Relaxed structures from a DFT study of Cl on O's site in amorphous Ga-Zn oxide (Ga:Zn = 5:1)

They can include metastable forms and reference structures, such as a clean host or a free molecule. Learned potentials proposed many of the starting structures, and made any amorphous part.

A periodic cell (ClGa60O101Zn12, charge +1), relaxed in r2SCAN:
174
Lattice="12.8299 0 0 0 12.8299 0 0 0 12.8299" pbc="T T T"
O 10.038 12.348 0.012
O 12.228 6.677 0.133
Ga 1.2 7.626 0.109
Ga 5.568 3.729 0.181
O 10.152 4.735 0.161
O 0.14 4.056 0.42
Ga 5.531 6.953 0.392
Ga 11.236 8.245 0.434
O 3.1 3.293 0.621
O 0.116 11.708 0.635
O 3.878 0.72 0.709
Ga 0.306 2.247 0.73
O 4.798 5.282 0.847
O 11.466 1.515 0.869
O 4.202 8.052 0.948
Ga 3.803 11.808 1.045
Ga 7.203 1.305 1.138
Ga 8.711 4.096 1.108
Ga 2.963 5.071 1.161
O 5.551 11.116 1.174
O 8.852 2.261 1.339
Ga 11.707 5.137 1.279
Ga 8.841 11.413 1.251
Ga 8.436 8.277 1.373
Ga 11.511 12.528 1.38
O 2.801 10.36 1.518
O 5.976 2.61 1.576
O 6.892 7.206 1.583
Zn 0.856 10.072 1.725
Ga 3.197 1.902 1.844
O 1.558 8.004 1.961
O 8.021 9.93 2.149
O 7.593 12.62 2.081
O 1.371 1.645 2.17
O 11.213 8.779 2.229
O 9.166 6.91 2.448
O 10.33 11.497 2.44
Zn 10.418 2.024 2.557
Zn 3.5 8.777 2.587
O 10.928 3.908 2.656
O 2.211 5.175 2.836
O 12.141 6.253 2.79
Ga 6.575 11.003 2.801
O 8.264 4.495 2.943
Ga 7.405 6.261 3.144
Ga 1.095 6.667 3.159
O 11.965 0.564 3.255
Zn 6.323 3.447 3.316
Ga 10.693 7.369 3.364
O 0.004 10.463 3.447
O 3.735 2.516 3.465
O 4.464 12.461 3.519
Ga 10.994 10.175 3.58
O 5.391 9.821 3.725
O 5.935 5.195 3.845
Ga 0.834 1.017 3.865
Ga 9.915 4.531 4.047
O 9.454 1.106 4.143
Zn 2.324 3.742 4.211
O 2.794 9.803 4.233
O 6.392 1.8 4.276
Ga 4.631 1.208 4.43
O 4.271 7.407 4.453
O 7.212 11.678 4.519
Ga 7.751 0.614 4.566
O 7.315 7.403 4.591
O 10.165 8.809 4.557
Ga 4.2 11.009 4.588
Ga 10.909 0.167 4.729
Ga 1.195 10.738 4.75
O 0.895 2.565 4.847
O 10.177 6.198 4.841
O 1.737 12.501 4.771
O 1.473 7.148 4.885
Ga 5.797 8.512 5.042
Ga 4.739 5.748 5.1
Cl 12.718 4.995 5.308
O 10.924 11.303 5.35
O 10.234 3.47 5.516
Ga 2.785 8.358 5.545
Ga 8.643 8.363 5.543
O 3.55 4.436 5.642
Ga 12.087 2.835 5.846
O 12.07 0.953 5.966
O 7.161 9.369 6.044
O 3.898 1.489 6.133
O 1.288 9.689 6.242
O 4.482 8.896 6.446
Ga 7.275 11.307 6.389
O 4.19 11.496 6.353
O 7.491 0.415 6.483
Ga 10.899 6.637 6.526
Zn 2.717 12.792 6.577
Ga 1.249 6.146 6.696
Ga 4.228 3.158 6.806
O 5.421 6.114 6.904
O 6.134 3.28 6.989
O 2.621 7.272 7.118
O 9.53 7.763 7.056
O 12.572 7.263 7.174
O 8.857 10.687 7.206
Ga 10.562 11.235 7.193
Ga 9.859 3.889 7.38
O 8.393 5.258 7.493
Ga 0.221 9.004 7.535
Ga 7.233 1.844 7.579
O 11.599 2.923 7.641
Ga 6.646 4.964 7.707
O 1.198 12.287 7.709
Ga 12.533 0.632 7.791
Ga 4.665 10.273 7.824
Ga 4.306 7.283 7.918
O 1.331 4.738 7.956
O 10.787 5.464 7.968
O 8.869 2.482 8.061
O 11.527 9.907 8.063
O 6.425 10.844 8.064
O 10.931 12.711 8.245
Ga 7.835 9.619 8.435
O 3.886 3.461 8.601
Ga 9.114 6.671 8.721
O 7.546 7.83 8.944
Zn 12.826 3.55 8.989
O 4.683 8.734 8.99
O 1.278 9.248 9.025
Ga 1.692 11.023 8.999
O 3.528 11.299 9.036
O 0.36 1.608 9.229
O 6.341 1.592 9.241
Ga 2.654 4.835 9.249
Zn 9.908 1.307 9.253
O 3.655 6.337 9.428
Zn 12.072 6.33 9.414
O 6.406 4.598 9.55
O 10.607 7.552 9.637
Ga 5.336 3.096 9.707
Ga 10.66 9.34 9.66
O 8.959 10.019 9.85
Zn 2.307 7.754 9.99
O 8.782 12.796 10.164
O 9.028 5.418 10.33
O 0.93 6.399 10.275
Zn 6.033 8.129 10.261
Ga 1.243 0.744 10.549
O 3.131 0.977 10.48
O 12.018 4.55 10.528
Ga 7.11 0.551 10.607
O 0.939 11.738 10.577
Ga 4.029 12.185 10.6
O 2.039 3.87 10.725
O 10.067 2.481 10.857
O 5.839 12.102 10.935
Ga 7.348 5.33 11.03
O 11.143 10.579 10.974
Ga 10.3 4.27 11.148
Ga 9.378 11.342 11.179
O 4.815 3.034 11.46
O 6.256 6.688 11.541
Ga 0.759 5.03 11.618
Ga 2.971 2.513 11.709
O 2.307 8.557 11.732
O 5.496 9.26 11.764
Ga 12.74 10.829 11.861
O 1.267 1.655 12.124
O 3.559 11.194 12.059
O 7.458 1.356 12.179
Ga 6.227 10.832 12.287
Zn 9.63 1.434 12.384
O 8.024 10.944 12.411
Ga 3.728 9.358 12.503
O 7.328 4.358 12.648
O 2.015 5.95 12.729
O 12.803 9.184 12.747
O 9.527 8.497 12.775

A periodic cell (ClGa60O101Zn12, charge +1), relaxed in HSE06:
174
Lattice="12.8299 0 0 0 12.8299 0 0 0 12.8299" pbc="T T T"
O 10.02 12.355 0.014
O 12.23 6.692 0.145
Ga 1.206 7.629 0.101
Ga 5.553 3.738 0.192
O 10.151 4.737 0.163
O 0.137 4.058 0.414
Ga 5.532 6.947 0.415
Ga 11.245 8.254 0.446
O 3.112 3.277 0.62
O 0.068 11.727 0.604
O 3.874 0.693 0.706
Ga 0.294 2.248 0.723
O 4.77 5.294 0.844
O 11.456 1.523 0.873
O 4.256 8.157 0.885
Ga 3.782 11.781 1.042
Ga 7.202 1.319 1.141
Ga 8.713 4.105 1.11
Ga 2.938 5.048 1.157
O 5.531 11.095 1.175
O 8.845 2.274 1.348
Ga 11.714 5.146 1.276
Ga 8.827 11.42 1.257
Ga 8.435 8.287 1.389
Ga 11.48 12.539 1.37
O 5.979 2.623 1.58
O 6.899 7.197 1.591
Zn 0.796 10.131 1.716
O 2.691 10.527 1.7
Ga 3.183 1.871 1.83
O 1.586 7.989 1.945
O 8.002 9.941 2.144
O 7.569 12.621 2.062
O 1.358 1.637 2.153
O 11.225 8.792 2.234
O 10.32 11.499 2.436
O 9.166 6.933 2.467
Zn 3.43 8.873 2.49
Zn 10.416 2.037 2.563
O 10.934 3.92 2.651
O 2.201 5.157 2.829
O 12.15 6.264 2.785
Ga 6.558 11.019 2.814
O 8.287 4.512 2.944
Ga 7.415 6.268 3.158
Ga 1.108 6.663 3.153
O 11.956 0.571 3.257
Zn 6.372 3.447 3.32
Ga 10.705 7.383 3.363
O 3.71 2.465 3.458
O 12.814 10.472 3.467
Ga 10.982 10.191 3.591
O 4.529 12.441 3.562
O 5.407 9.822 3.748
Ga 0.833 1.009 3.851
O 5.964 5.187 3.859
Ga 9.94 4.547 4.044
O 9.451 1.113 4.155
Zn 2.338 3.726 4.214
O 6.403 1.809 4.29
O 2.813 9.776 4.258
Ga 4.647 1.203 4.431
O 4.298 7.376 4.493
O 7.235 11.687 4.523
Ga 7.755 0.622 4.593
O 7.322 7.399 4.605
O 10.161 8.816 4.551
Ga 4.207 10.99 4.606
Ga 10.911 0.181 4.733
Ga 1.216 10.723 4.73
O 0.884 2.557 4.831
O 10.209 6.205 4.836
O 1.736 12.495 4.757
O 1.488 7.132 4.877
Ga 5.803 8.505 5.048
Ga 4.772 5.727 5.12
Cl 12.736 4.989 5.304
O 10.888 11.321 5.35
O 10.251 3.482 5.509
Ga 2.813 8.326 5.529
Ga 8.648 8.364 5.54
O 3.589 4.403 5.636
Ga 12.096 2.833 5.844
O 12.069 0.954 5.976
O 7.174 9.37 6.041
O 3.917 1.477 6.133
O 1.27 9.688 6.224
Ga 7.279 11.302 6.385
O 4.168 11.466 6.372
O 7.482 0.413 6.496
Ga 10.905 6.639 6.524
O 4.497 8.878 6.458
Zn 2.716 12.783 6.559
Ga 1.24 6.156 6.697
Ga 4.251 3.135 6.81
O 5.428 6.09 6.928
O 6.148 3.271 7.015
O 9.531 7.753 7.043
O 2.621 7.268 7.11
O 12.57 7.271 7.157
O 8.854 10.698 7.214
Ga 10.556 11.241 7.191
Ga 9.871 3.885 7.373
O 8.398 5.246 7.51
Ga 0.209 9.016 7.512
Ga 7.243 1.838 7.594
O 11.605 2.935 7.632
Ga 6.656 4.952 7.728
O 1.208 12.289 7.719
Ga 12.54 0.619 7.791
Ga 4.666 10.255 7.834
Ga 4.303 7.274 7.91
O 8.883 2.475 8.05
O 1.331 4.747 7.96
O 10.786 5.466 7.961
O 11.512 9.906 8.054
O 6.422 10.832 8.055
O 10.938 12.709 8.245
Ga 7.838 9.626 8.426
O 3.901 3.441 8.603
Ga 9.118 6.667 8.709
O 7.568 7.835 8.923
Zn 12.826 3.546 8.986
O 4.689 8.71 8.989
O 1.261 9.255 9.003
Ga 1.694 11.021 8.998
O 3.529 11.27 9.071
O 0.358 1.6 9.225
Ga 2.669 4.806 9.23
Zn 9.904 1.3 9.259
O 6.356 1.602 9.257
O 3.629 6.324 9.408
Zn 12.038 6.321 9.433
O 6.409 4.6 9.569
O 10.589 7.559 9.626
Ga 10.645 9.344 9.646
Ga 5.346 3.098 9.72
O 8.95 10.024 9.846
Zn 2.257 7.728 9.943
Zn 6.083 8.102 10.227
O 8.769 12.796 10.177
O 9.024 5.418 10.343
O 0.884 6.409 10.299
O 3.118 0.957 10.505
O 12.01 4.537 10.529
Ga 7.104 0.559 10.624
Ga 1.232 0.742 10.551
O 0.933 11.737 10.574
Ga 4.012 12.169 10.628
O 2.045 3.873 10.719
O 10.062 2.483 10.861
Ga 7.349 5.334 11.049
O 11.13 10.573 10.967
O 5.814 12.141 10.984
Ga 10.295 4.267 11.152
Ga 9.37 11.34 11.18
O 4.81 3.04 11.465
Ga 0.758 5.027 11.609
O 6.254 6.692 11.558
Ga 2.966 2.512 11.705
O 2.318 8.523 11.695
O 5.561 9.312 11.651
Ga 12.722 10.832 11.847
O 1.255 1.668 12.114
O 3.543 11.133 12.073
O 7.461 1.368 12.187
Ga 3.815 9.293 12.301
Ga 6.237 10.856 12.305
Zn 9.618 1.44 12.388
O 8.027 10.946 12.415
O 7.316 4.37 12.666
O 2.004 5.944 12.732
O 12.815 9.194 12.747
O 9.534 8.495 12.8

A periodic cell (Ga60O102Zn12), relaxed in r2SCAN:
174
Lattice="12.8299 0 0 0 12.8299 0 0 0 12.8299" pbc="T T T"
O 9.521 8.531 0.038
O 10.038 12.324 0.003
Ga 5.507 3.67 0.14
O 10.104 4.67 0.14
Ga 1.163 7.596 0.075
O 12.169 6.649 0.275
O 0.128 4.035 0.398
Ga 5.534 6.926 0.401
Ga 11.212 8.231 0.536
O 3.1 3.279 0.595
O 3.788 0.678 0.695
O 0.067 11.674 0.683
Ga 0.262 2.236 0.777
O 4.802 5.247 0.836
O 11.419 1.521 0.938
O 4.186 8.013 0.947
Ga 8.582 4.071 0.975
Ga 7.185 1.277 1.124
Ga 2.971 5.058 1.149
Ga 3.773 11.774 1.056
O 5.531 11.107 1.169
Ga 8.828 11.402 1.241
O 8.829 2.243 1.317
Ga 11.652 5.067 1.263
Ga 8.398 8.272 1.438
O 5.886 2.519 1.511
O 2.776 10.319 1.522
Ga 11.501 12.556 1.466
O 6.872 7.205 1.599
Ga 3.179 1.891 1.832
Zn 0.822 10.029 1.771
O 1.518 7.973 1.941
O 7.584 12.608 2.091
O 1.354 1.66 2.201
O 7.986 9.941 2.155
O 11.288 8.77 2.329
O 10.302 11.49 2.44
O 9.157 6.937 2.529
O 7.956 4.491 2.604
Zn 3.495 8.74 2.592
Zn 10.267 2.164 2.682
O 11.126 3.875 2.694
O 2.21 5.164 2.818
Ga 6.541 11 2.81
O 12.112 6.139 2.933
Ga 7.407 6.184 3.148
Ga 1.079 6.641 3.135
Zn 6.367 3.438 3.229
O 11.989 0.542 3.321
O 3.742 2.49 3.446
Ga 10.641 7.447 3.453
O 12.813 10.486 3.491
O 4.475 12.407 3.505
O 5.354 9.78 3.713
Ga 10.966 10.255 3.653
Ga 0.851 1.014 3.917
O 5.919 5.146 3.925
O 9.452 1.128 4.214
O 6.404 1.773 4.217
Zn 2.344 3.757 4.19
O 2.76 9.754 4.236
Ga 11.37 4.798 4.287
Ga 4.651 1.179 4.383
O 4.198 7.362 4.428
O 7.187 11.652 4.526
Ga 7.746 0.583 4.561
O 7.282 7.385 4.586
O 10.038 8.917 4.573
Ga 4.165 10.965 4.584
Ga 10.963 0.304 4.848
Ga 1.192 10.721 4.778
O 1.777 12.468 4.785
O 1.048 2.546 4.899
O 10.479 6.303 4.946
O 1.338 7.119 4.855
Ga 5.731 8.456 5.03
Ga 4.702 5.715 5.112
O 10.917 11.388 5.376
O 10.594 3.531 5.475
O 0.03 4.811 5.516
Ga 2.702 8.269 5.537
Ga 8.557 8.397 5.562
O 3.524 4.398 5.661
O 12.212 1.019 6.018
Ga 12.395 2.986 6.024
O 3.945 1.418 6.108
O 7.052 9.356 6.052
O 1.278 9.638 6.249
Ga 7.212 11.285 6.404
O 4.193 11.431 6.356
O 7.453 0.384 6.482
Ga 1.096 5.968 6.533
O 4.399 8.813 6.455
Zn 2.733 12.751 6.592
Ga 10.885 6.755 6.657
Ga 4.241 3.095 6.755
O 5.389 6.097 6.898
O 6.134 3.254 6.959
O 2.55 7.071 7.019
O 9.438 7.803 7.092
O 12.586 7.224 7.228
O 8.816 10.641 7.18
Ga 10.526 11.201 7.196
Ga 9.964 3.869 7.266
Ga 7.258 1.845 7.547
O 8.397 5.241 7.466
Ga 6.65 4.952 7.635
Ga 0.231 8.962 7.559
O 11.643 2.882 7.748
O 1.211 12.245 7.739
Ga 12.54 0.599 7.822
Ga 4.633 10.198 7.828
O 8.922 2.471 7.936
Ga 4.199 7.217 7.886
O 1.233 4.681 7.991
O 10.767 5.461 7.986
O 11.511 9.865 8.051
O 6.388 10.79 8.096
O 10.914 12.687 8.218
Ga 7.819 9.581 8.446
O 3.86 3.368 8.555
Ga 9.062 6.625 8.733
O 7.498 7.802 8.968
O 4.588 8.657 8.989
O 1.294 9.208 9.03
Ga 1.691 10.984 9.032
O 3.525 11.261 9.048
Zn -0.001 3.464 9.13
Zn 9.903 1.312 9.212
O 6.38 1.594 9.223
Ga 2.639 4.73 9.161
O 0.326 1.512 9.316
O 3.567 6.264 9.41
Zn 12.047 6.284 9.412
O 6.345 4.596 9.476
O 10.567 7.524 9.622
Ga 5.324 3.066 9.665
Ga 10.641 9.309 9.662
O 8.946 10.004 9.845
Zn 2.272 7.689 10.01
O 8.779 12.768 10.11
Zn 5.968 8.104 10.248
O 8.977 5.396 10.321
O 0.791 6.499 10.445
O 3.086 0.927 10.501
Ga 7.12 0.525 10.587
Ga 1.21 0.657 10.629
O 11.979 4.532 10.562
O 0.928 11.658 10.629
Ga 4.019 12.155 10.608
O 1.983 3.843 10.685
O 10.028 2.447 10.842
O 5.828 12.093 10.925
Ga 7.269 5.304 10.956
O 11.126 10.558 10.965
Ga 10.249 4.238 11.124
Ga 9.37 11.343 11.174
O 4.752 3.008 11.399
O 6.211 6.665 11.529
Ga 0.74 5.006 11.626
Ga 2.919 2.489 11.689
O 2.292 8.543 11.734
O 5.478 9.248 11.756
Ga 12.685 10.795 11.912
O 3.554 11.163 12.065
O 7.474 1.284 12.172
O 1.226 1.639 12.158
Ga 6.209 10.821 12.282
Zn 9.659 1.418 12.414
O 8.005 10.939 12.398
O 7.246 4.231 12.471
Ga 3.713 9.328 12.511
O 2 5.927 12.733
O 12.763 9.139 12.764

A periodic cell (Ga60O102Zn12), relaxed in HSE06:
174
Lattice="12.8299 0 0 0 12.8299 0 0 0 12.8299" pbc="T T T"
O 10.022 12.332 0.008
Ga 5.49 3.678 0.149
O 10.103 4.672 0.142
Ga 1.172 7.601 0.077
O 9.526 8.517 0.06
O 12.175 6.659 0.284
O 0.125 4.034 0.394
Ga 5.534 6.919 0.422
Ga 11.221 8.235 0.546
O 3.112 3.261 0.594
O 3.799 0.653 0.689
O 0.018 11.69 0.656
Ga 0.254 2.233 0.772
O 4.769 5.261 0.829
O 11.411 1.529 0.946
O 4.242 8.121 0.885
Ga 8.579 4.079 0.975
Ga 3.751 11.748 1.048
Ga 7.182 1.292 1.125
Ga 2.942 5.032 1.145
O 5.51 11.084 1.166
Ga 8.813 11.408 1.247
O 8.823 2.256 1.322
Ga 11.658 5.072 1.262
O 5.894 2.537 1.516
Ga 8.395 8.281 1.452
Ga 11.47 12.566 1.459
O 6.878 7.194 1.606
O 2.668 10.479 1.696
Ga 3.172 1.858 1.819
Zn 0.763 10.09 1.768
O 1.55 7.96 1.932
O 7.965 9.951 2.147
O 7.558 12.607 2.066
O 1.349 1.643 2.182
O 11.296 8.778 2.332
O 10.29 11.49 2.438
O 9.153 6.96 2.549
Zn 3.425 8.834 2.5
O 7.978 4.505 2.606
Zn 10.261 2.187 2.69
O 11.132 3.893 2.697
O 2.2 5.142 2.812
Ga 6.523 11.018 2.82
O 12.125 6.149 2.927
Ga 1.095 6.635 3.13
Zn 6.409 3.439 3.24
Ga 7.416 6.188 3.161
O 11.987 0.538 3.321
O 3.725 2.441 3.438
Ga 10.651 7.457 3.452
O 12.791 10.486 3.517
O 4.537 12.391 3.547
O 5.367 9.784 3.731
Ga 10.951 10.268 3.665
Ga 0.854 1.001 3.9
O 5.946 5.139 3.941
O 9.454 1.137 4.223
O 6.416 1.782 4.234
Zn 2.362 3.734 4.195
Ga 11.389 4.809 4.287
O 2.778 9.728 4.262
Ga 4.669 1.174 4.389
O 4.223 7.334 4.463
O 7.214 11.664 4.528
Ga 7.754 0.595 4.59
O 7.284 7.38 4.599
O 10.034 8.921 4.569
Ga 4.171 10.95 4.599
Ga 10.967 0.312 4.846
O 1.357 7.102 4.849
Ga 1.211 10.703 4.762
O 1.775 12.459 4.775
O 1.03 2.536 4.876
O 10.51 6.314 4.941
Ga 5.734 8.453 5.029
Ga 4.731 5.698 5.13
O 10.883 11.404 5.377
O 10.603 3.545 5.472
O 0.044 4.804 5.513
Ga 2.727 8.243 5.526
Ga 8.558 8.394 5.556
O 3.558 4.369 5.653
O 12.207 1.018 6.027
Ga 12.395 2.982 6.013
O 7.063 9.361 6.041
O 3.956 1.412 6.11
O 1.265 9.634 6.236
Ga 7.22 11.279 6.397
O 4.173 11.407 6.372
O 7.448 0.384 6.497
Ga 1.092 5.972 6.532
O 4.413 8.8 6.463
Zn 2.732 12.744 6.576
Ga 10.888 6.756 6.656
Ga 4.255 3.08 6.765
O 5.392 6.074 6.921
O 6.142 3.245 6.986
O 2.551 7.065 7.014
O 9.439 7.793 7.077
O 12.585 7.229 7.216
O 8.816 10.648 7.188
Ga 10.522 11.207 7.195
Ga 9.975 3.864 7.262
O 8.398 5.231 7.482
Ga 0.222 8.969 7.539
Ga 7.266 1.841 7.563
O 11.648 2.893 7.735
Ga 6.656 4.942 7.655
O 1.218 12.248 7.75
Ga 12.544 0.589 7.822
Ga 4.635 10.182 7.833
O 8.931 2.466 7.931
Ga 4.197 7.208 7.879
O 1.238 4.679 7.989
O 10.763 5.463 7.979
O 11.501 9.865 8.044
O 6.388 10.779 8.085
O 10.92 12.684 8.221
Ga 7.824 9.59 8.439
O 3.87 3.36 8.561
Ga 9.066 6.621 8.725
O 7.523 7.808 8.949
O 4.597 8.636 8.983
O 1.277 9.214 9.014
Ga 1.692 10.983 9.033
Zn -0.001 3.461 9.121
O 3.526 11.233 9.079
Zn 9.9 1.308 9.219
O 6.389 1.605 9.237
Ga 2.642 4.715 9.154
O 0.321 1.507 9.312
O 3.547 6.257 9.395
Zn 12.021 6.278 9.425
O 6.348 4.599 9.495
O 10.556 7.531 9.608
Ga 10.629 9.314 9.649
Ga 5.33 3.071 9.676
O 8.943 10.011 9.841
Zn 2.225 7.666 9.969
O 8.767 12.771 10.124
Zn 6.013 8.077 10.21
O 8.974 5.4 10.333
O 3.074 0.908 10.521
O 0.764 6.49 10.451
Ga 7.113 0.536 10.602
Ga 1.199 0.657 10.628
O 11.973 4.521 10.561
O 0.92 11.659 10.626
Ga 4.004 12.14 10.631
O 1.986 3.843 10.685
O 10.026 2.451 10.847
Ga 7.27 5.312 10.973
O 11.114 10.55 10.963
O 5.804 12.133 10.971
Ga 10.246 4.238 11.129
Ga 9.365 11.344 11.175
O 4.747 3.011 11.404
O 6.211 6.674 11.545
Ga 0.736 5.001 11.621
O 5.538 9.303 11.637
Ga 2.915 2.485 11.685
O 2.303 8.508 11.703
Ga 12.671 10.796 11.9
O 3.532 11.107 12.075
O 7.475 1.301 12.177
O 1.217 1.645 12.151
Ga 3.8 9.269 12.313
Ga 6.221 10.845 12.296
Zn 9.648 1.425 12.419
O 8.011 10.938 12.4
O 7.23 4.248 12.489
O 1.988 5.921 12.736
O 12.776 9.146 12.768

A periodic cell (ClGa60O101Zn12, charge -1), relaxed in r2SCAN:
174
Lattice="12.8299 0 0 0 12.8299 0 0 0 12.8299" pbc="T T T"
Ga 5.559 3.713 0.15
Ga 1.215 7.635 0.117
O 12.271 6.684 0.16
O 10.078 4.979 0.351
Ga 5.543 6.976 0.366
O 0.127 4.073 0.487
Ga 11.262 8.233 0.473
O 3.131 3.299 0.634
O 0.176 11.723 0.61
O 3.787 0.736 0.743
O 4.811 5.295 0.783
O 11.514 1.546 0.89
Ga 0.364 2.283 0.888
O 4.198 8.056 0.91
Ga 3.837 11.821 1.021
Ga 7.277 1.331 1.064
Ga 2.984 5.091 1.068
O 5.598 11.184 1.144
Ga 8.655 4.136 1.154
Ga 8.903 11.438 1.152
O 8.893 2.308 1.291
Ga 11.696 5.125 1.383
Ga 8.453 8.314 1.376
Ga 11.623 12.571 1.429
O 6.038 2.606 1.516
O 6.905 7.239 1.548
O 2.851 10.346 1.469
Zn 0.905 10.103 1.72
Ga 3.197 1.93 1.913
O 1.599 8.001 1.945
O 7.669 12.643 1.988
O 8.037 9.984 2.086
O 11.258 8.743 2.264
O 10.398 11.45 2.304
O 1.397 1.878 2.411
Zn 10.441 2.043 2.549
O 9.146 6.986 2.498
Zn 3.559 8.781 2.578
O 2.259 5.211 2.746
O 10.866 3.918 2.752
O 12.158 6.233 2.841
Ga 6.63 11.093 2.778
O 8.207 4.535 2.927
Ga 7.407 6.291 3.129
Ga 1.103 6.649 3.097
O 12.098 0.525 3.203
Zn 6.255 3.472 3.283
O 4.02 2.61 3.395
Ga 10.695 7.364 3.411
O 0.051 10.43 3.427
O 4.542 12.513 3.505
Ga 11.018 10.202 3.554
O 5.426 9.898 3.696
O 5.899 5.259 3.756
O 9.548 1.1 4.089
Zn 2.561 3.831 4.072
Ga 0.816 1.147 4.211
Ga 9.826 4.451 4.188
O 2.822 9.823 4.197
O 6.494 1.848 4.27
Ga 4.739 1.243 4.446
O 4.28 7.467 4.406
O 7.294 11.762 4.479
Ga 7.859 0.704 4.603
O 7.296 7.412 4.605
O 10.16 8.838 4.556
Ga 4.197 11.07 4.564
Ga 11.046 0.279 4.741
Ga 1.221 10.781 4.733
O 10.226 6.184 4.84
O 1.493 7.086 4.815
O 1.863 12.488 4.781
Ga 5.807 8.583 5.012
O 1.696 2.52 5.128
Ga 4.832 5.834 5.098
O 10.949 11.333 5.194
Cl 12.588 4.563 5.387
Ga 2.8 8.387 5.512
Ga 8.651 8.373 5.542
O 9.412 3.541 5.645
O 3.65 4.526 5.593
O 12.358 1.059 5.712
O 7.184 9.431 5.983
O 4.119 1.472 6.188
O 1.289 9.654 6.178
Ga 7.322 11.343 6.338
O 4.23 11.517 6.337
Ga 1.242 6.124 6.447
O 4.497 8.921 6.415
O 7.534 0.449 6.493
Ga 10.861 6.554 6.54
Zn 2.768 0.034 6.613
Ga 0.922 2.942 6.841
Ga 4.191 3.216 6.778
O 5.462 6.198 6.9
O 6.077 3.38 6.965
O 2.583 7.292 7.049
Ga 10.668 11.156 7.024
O 12.583 7.188 7.06
O 9.537 7.76 7.052
O 8.915 10.717 7.148
Ga 9.763 3.796 7.43
Ga 7.064 1.882 7.526
Ga 0.272 8.915 7.488
O 1.542 4.661 7.581
Ga 12.622 0.94 7.72
Ga 6.634 5.002 7.741
O 8.364 5.366 7.702
Ga 4.698 10.288 7.794
O 1.266 12.377 7.773
O 11.041 12.721 7.838
O 10.815 5.358 7.933
Ga 4.254 7.279 7.894
O 11.574 9.844 7.974
O 6.463 10.885 8.03
O 11.129 2.607 8.094
O 8.559 2.567 8.239
Ga 7.896 9.72 8.426
O 3.795 3.462 8.578
Zn 9.818 1.143 8.703
Ga 9.081 6.772 8.773
O 7.566 7.969 8.971
O 4.669 8.735 8.954
O 1.304 9.23 8.98
Ga 1.706 11.035 8.963
O 3.567 11.281 9.02
O 6.165 1.543 9.19
Ga 2.464 4.854 9.219
Zn 12.08 6.136 9.257
O 3.613 6.298 9.363
O 6.324 4.582 9.57
O 10.699 7.538 9.576
Ga 10.738 9.34 9.607
O 12.74 1.239 9.677
Ga 5.229 3.088 9.678
O 9.065 10.093 9.796
Zn 11.736 2.841 9.915
Zn 2.294 7.721 9.95
O 8.849 0.057 10.047
O 1.025 6.173 10.01
Zn 6.029 8.197 10.232
Ga 7.148 0.612 10.507
O 3.066 0.948 10.51
O 8.952 5.644 10.454
Ga 4.057 12.202 10.555
Ga 1.201 0.623 10.735
O 2.007 3.82 10.744
O 11.913 4.672 10.702
O 1.101 11.595 10.662
O 11.217 10.59 10.916
O 5.877 12.15 10.896
O 10.081 2.793 11.048
Ga 7.249 5.343 11.01
Ga 9.461 11.438 11.104
Ga 10.18 4.594 11.365
O 4.789 2.991 11.454
O 6.181 6.726 11.492
Ga 0.741 4.984 11.61
Ga 2.945 2.485 11.733
O 2.312 8.536 11.694
O 5.523 9.304 11.756
Ga 12.772 10.799 11.865
O 3.631 11.215 12.038
O 7.518 1.373 12.098
Zn 9.699 1.485 12.338
O 1.296 1.627 12.274
Ga 6.265 10.888 12.252
O 8.075 10.983 12.315
Ga 3.733 9.375 12.467
O 7.312 4.382 12.624
O 2.009 5.957 12.639
O 10.098 12.407 12.737
O 9.567 8.518 12.79
O 12.823 9.183 12.779
